Relaxed surfaces of Ti6Ni16Ge7 (Fm-3m)

Miller indices refer to the conventional cell with roughly a = 11.2 Å. A slab's termination, or an adsorbate's site, needn't be the most stable one. Unless it was free, the lattice is the bulk crystal's, which may come from another functional.

A (110) slab (21 Ge, 48 Ni and 18 Ti atoms), relaxed in LDA with the first 29 atoms held:
87
Lattice="7.8792 0 0 0 11.1429 0 0 0 25.1849" pbc="T T F"
Ge 0 0 11.29
Ni 1.334 1.842 11.29
Ni 6.545 1.842 11.29
Ti 3.94 2.246 11.29
Ni 2.077 4.254 11.29
Ni 5.803 4.254 11.29
Ge 0 5.571 11.29
Ge 3.94 5.571 11.29
Ni 2.077 6.889 11.29
Ni 5.803 6.889 11.29
Ti 3.94 8.897 11.29
Ni 1.334 9.3 11.29
Ni 6.545 9.3 11.29
Ni 0 3.729 12.624
Ni 0 7.414 12.624
Ti 2.351 0 12.878
Ti 5.528 0 12.878
Ni 3.94 4.254 13.153
Ni 3.94 6.889 13.153
Ge 1.97 2.786 13.259
Ge 5.909 2.786 13.259
Ge 1.97 8.357 13.259
Ge 5.909 8.357 13.259
Ni 0 1.317 13.366
Ni 0 9.826 13.366
Ti 1.588 5.571 13.641
Ti 6.291 5.571 13.641
Ni 3.94 1.842 13.895
Ni 3.94 9.3 13.895
Ge 0 0 7.067
Ge 3.94 0 7.24
Ge 3.94 5.571 7.277
Ni 2.532 3.701 7.37
Ni 5.347 3.701 7.37
Ni 2.532 7.442 7.37
Ni 5.347 7.442 7.37
Ni 1.882 1.255 7.496
Ni 5.997 1.255 7.496
Ti 0 3.041 7.514
Ti 0 8.102 7.514
Ni 1.882 9.888 7.496
Ni 5.997 9.888 7.496
Ni 3.94 1.846 8.614
Ni 3.94 9.297 8.614
Ti 1.665 5.571 8.927
Ti 6.215 5.571 8.927
Ni 0 1.258 9.2
Ni 0 9.885 9.2
Ge 2.016 2.777 9.361
Ge 5.863 2.777 9.361
Ni 3.94 4.278 9.407
Ni 3.94 6.865 9.407
Ge 2.016 8.366 9.361
Ge 5.863 8.366 9.361
Ti 2.368 0 9.723
Ti 5.511 0 9.723
Ni 0 3.72 9.897
Ni 0 7.423 9.897
Ge 3.94 5.571 15.144
Ge 3.94 0 15.217
Ni 1.862 1.342 15.238
Ni 6.018 1.342 15.238
Ti 0 3.366 15.233
Ti 0 7.777 15.233
Ni 1.862 9.801 15.238
Ni 6.018 9.801 15.238
Ge 0 0 15.324
Ni 2.598 3.694 15.259
Ni 5.281 3.694 15.259
Ni 2.598 7.449 15.259
Ni 5.281 7.449 15.259
Ni 3.94 1.847 16.629
Ni 3.94 9.296 16.629
Ti 1.71 5.571 16.684
Ti 6.17 5.571 16.684
Ni 0 1.527 17.093
Ni 0 9.616 17.093
Ti 2.136 0 17.23
Ti 5.743 0 17.23
Ni 3.94 4.331 17.22
Ni 3.94 6.812 17.22
Ge 1.976 2.83 17.384
Ge 5.904 2.83 17.384
Ge 1.976 8.313 17.384
Ge 5.904 8.313 17.384
Ni 0 4.098 17.604
Ni 0 7.044 17.604

A (111) slab (14 Ge, 32 Ni and 12 Ti atoms), relaxed in LDA with the first 22 atoms held:
58
Lattice="7.8792 0 0 -3.9396 6.8236 0 0 0 26.4075" pbc="T T F"
Ge 0 2.275 11.327
Ge -1.97 5.686 11.327
Ge 1.97 5.686 11.327
Ni 0 4.549 12.262
Ni 1.334 0.77 12.391
Ni 6.545 0.77 12.391
Ni 3.94 5.283 12.391
Ti 3.94 0.44 12.624
Ti 2.351 3.192 12.624
Ti 5.528 3.192 12.624
Ni 0 2.398 13.783
Ni -1.863 5.625 13.783
Ni 1.863 5.625 13.783
Ge 1.97 1.137 14.544
Ge 5.909 1.137 14.544
Ni 3.94 2.275 14.518
Ge 0 4.549 14.544
Ge 3.94 4.549 14.544
Ni 0 0 14.569
Ni -1.863 3.473 15.304
Ni 1.863 3.473 15.304
Ni 0 6.7 15.304
Ni 1.944 1.123 7.735
Ni 5.935 1.123 7.735
Ni 3.94 4.578 7.735
Ge 0 0 7.935
Ge -1.941 3.429 7.988
Ge 1.941 3.429 7.988
Ge 0 6.79 7.988
Ni 3.94 2.275 8.31
Ni 0 4.549 8.32
Ni 0 2.158 8.89
Ni -2.071 5.745 8.89
Ni 2.071 5.745 8.89
Ti 2.369 1.368 10.094
Ti 5.51 1.368 10.094
Ti 3.94 4.088 10.094
Ni 0 0 10.331
Ni -1.374 3.756 10.259
Ni 1.374 3.756 10.259
Ni 0 6.135 10.259
Ti 0 1.865 16.432
Ti -2.325 5.891 16.432
Ti 2.325 5.891 16.432
Ni 2.621 1.513 16.683
Ni 5.258 1.513 16.683
Ni 3.94 3.797 16.683
Ni 0 4.549 16.891
Ge -1.961 3.417 17.857
Ge 1.961 3.417 17.857
Ge 0 6.813 17.857
Ni 3.94 2.275 18.632
Ti 1.597 0.922 18.774
Ti 6.282 0.922 18.774
Ni 0 2.751 18.808
Ti 3.94 4.979 18.774
Ni -1.557 5.448 18.808
Ni 1.557 5.448 18.808

A (331) slab (28 Ge, 64 Ni and 24 Ti atoms), relaxed in LDA with the first 44 atoms held:
116
Lattice="7.8792 0 0 3.9396 17.1724 0 0 0 24.9979" pbc="T T F"
Ge 0 0 10.742
Ge 3.94 0 10.742
Ge 1.97 8.586 10.742
Ge 5.909 8.586 10.742
Ti 1.588 5.787 11.009
Ti 6.291 5.787 11.009
Ni 5.803 15.89 11.044
Ni 9.956 15.89 11.044
Ni 3.94 7.181 11.182
Ti 3.94 13.936 11.504
Ni 3.94 2.099 11.617
Ni 7.879 7.814 11.577
Ni 6.545 13.543 11.597
Ni 9.213 13.543 11.597
Ni 3.94 4.617 11.787
Ge 1.97 3.163 12.02
Ge 5.909 3.163 12.02
Ge 7.879 11.75 12.02
Ni 7.879 1.71 12.253
Ni 7.879 4.227 12.422
Ni 6.545 9.956 12.442
Ni 9.213 9.956 12.442
Ti 3.94 9.563 12.535
Ni 7.879 15.685 12.463
Ni 3.94 16.318 12.857
Ti 2.351 0.539 13.03
Ti 5.528 0.539 13.03
Ni 2.077 7.609 12.996
Ni 5.803 7.609 12.996
Ge 3.94 6.327 13.298
Ge 7.879 6.327 13.298
Ge 5.909 14.913 13.298
Ge 9.849 14.913 13.298
Ni 2.077 5.044 13.6
Ni 5.803 5.044 13.6
Ti 5.528 12.114 13.566
Ti 10.23 12.114 13.566
Ni 7.879 13.508 13.739
Ti 3.94 3.09 14.061
Ni 3.94 14.141 14.133
Ni 1.334 2.697 14.153
Ni 6.545 2.697 14.153
Ni 7.879 8.426 14.174
Ni 7.879 10.944 14.343
Ni 7.879 3.274 7.593
Ni 3.94 3.693 7.888
Ge 1.99 2.178 7.98
Ge 5.89 2.178 7.98
Ge 7.879 10.67 7.986
Ge 3.94 10.75 8.122
Ti 1.629 4.939 8.209
Ti 6.251 4.939 8.209
Ni 5.961 11.907 8.232
Ni 9.797 11.907 8.232
Ni 7.879 0.932 8.584
Ni 5.991 9.528 8.605
Ni 9.768 9.528 8.605
Ti 6.069 16.724 8.787
Ti 9.69 16.724 8.787
Ni 3.94 1.456 8.962
Ni 2.418 7.156 8.966
Ni 5.461 7.156 8.966
Ti 7.879 7.745 9.058
Ni 3.94 12.883 9.174
Ni 3.94 15.408 9.239
Ge 5.927 14.012 9.3
Ge 9.831 14.012 9.3
Ge 3.94 5.49 9.443
Ni 7.879 12.504 9.695
Ni 2.603 3.583 9.873
Ni 5.276 3.583 9.873
Ni 3.94 9.272 9.875
Ni 7.879 15.056 9.858
Ti 7.879 3.219 10.004
Ni 7.879 10.016 10.288
Ni 1.871 1.307 10.431
Ni 6.008 1.307 10.431
Ti 5.508 11.394 10.524
Ti 10.25 11.394 10.524
Ge 7.879 0.878 14.484
Ge 5.852 9.484 14.519
Ge 9.906 9.484 14.519
Ni 3.94 8.023 14.819
Ni 7.879 4.759 14.991
Ti 7.879 15.966 15.029
Ni 5.287 16.271 14.996
Ni 10.471 16.271 14.996
Ni 3.94 10.572 15.087
Ni 3.94 5.439 15.468
Ti 1.646 6.88 15.508
Ti 6.233 6.88 15.508
Ni 6.004 13.931 15.569
Ni 9.755 13.931 15.569
Ti 2.201 1.237 15.98
Ti 5.678 1.238 15.98
Ge 2.076 3.98 15.968
Ge 5.804 3.98 15.968
Ni 6.012 11.378 15.99
Ni 9.747 11.378 15.99
Ge 3.94 12.67 15.999
Ge 7.879 12.674 16.08
Ni 7.879 2.64 16.303
Ti 7.879 9.567 16.382
Ni 3.94 14.89 16.6
Ni 3.94 2.704 16.659
Ni 2.485 9.082 16.683
Ni 5.394 9.082 16.683
Ni 7.879 0.224 16.8
Ni 7.879 14.816 17.048
Ni 3.94 0.132 17.212
Ge 3.94 7.381 17.19
Ge 5.879 15.95 17.221
Ge 9.88 15.95 17.221
Ti 7.879 5.003 17.274
Ni 2.316 5.76 17.383
Ni 5.563 5.76 17.383

A (100) slab (14 Ge, 32 Ni and 12 Ti atoms), relaxed in LDA:
58
Lattice="7.8792 0 0 0 7.8792 0 0 0 25.8429" pbc="T T F"
Ge 5.75 2.129 7.531
Ge 2.129 5.75 7.531
Ti 3.94 3.94 8.216
Ni 3.605 1.585 8.347
Ni 1.585 3.605 8.347
Ni 6.294 4.274 8.347
Ni 4.274 6.294 8.347
Ni 5.879 0.192 8.825
Ni 7.687 2 8.825
Ni 0.192 5.879 8.825
Ni 2 7.687 8.825
Ge 0 0 9.934
Ge 3.94 0 10.068
Ge 0 3.94 10.068
Ti 2.281 2.281 10.229
Ti 5.506 2.373 10.233
Ti 2.373 5.506 10.233
Ti 5.598 5.598 10.229
Ni 6.061 0.009 11.446
Ni 7.87 1.818 11.446
Ni 0.009 6.061 11.446
Ni 1.818 7.87 11.446
Ni 3.936 1.299 11.964
Ni 1.299 3.936 11.964
Ni 6.58 3.943 11.964
Ni 3.943 6.58 11.964
Ti 3.94 3.94 12.402
Ge 1.967 1.967 12.928
Ge 5.907 1.973 12.915
Ge 1.973 5.907 12.915
Ge 5.912 5.912 12.928
Ti 0 0 13.441
Ni 5.239 0.004 13.879
Ni 7.876 2.64 13.879
Ni 0.004 5.239 13.879
Ni 2.64 7.876 13.879
Ni 3.93 2.121 14.397
Ni 2.121 3.93 14.397
Ni 5.758 3.949 14.397
Ni 3.949 5.758 14.397
Ti 1.566 1.566 15.61
Ti 6.221 1.658 15.614
Ti 1.658 6.221 15.614
Ti 6.313 6.313 15.61
Ge 3.94 0 15.775
Ge 0 3.94 15.775
Ge 3.94 3.94 15.909
Ni 3.747 1.94 17.018
Ni 1.94 3.747 17.018
Ni 5.94 4.132 17.018
Ni 4.132 5.94 17.018
Ni 5.525 0.335 17.496
Ni 7.544 2.355 17.496
Ni 0.335 5.525 17.496
Ni 2.355 7.544 17.496
Ti 0 0 17.627
Ge 1.811 1.811 18.312
Ge 6.069 6.069 18.312
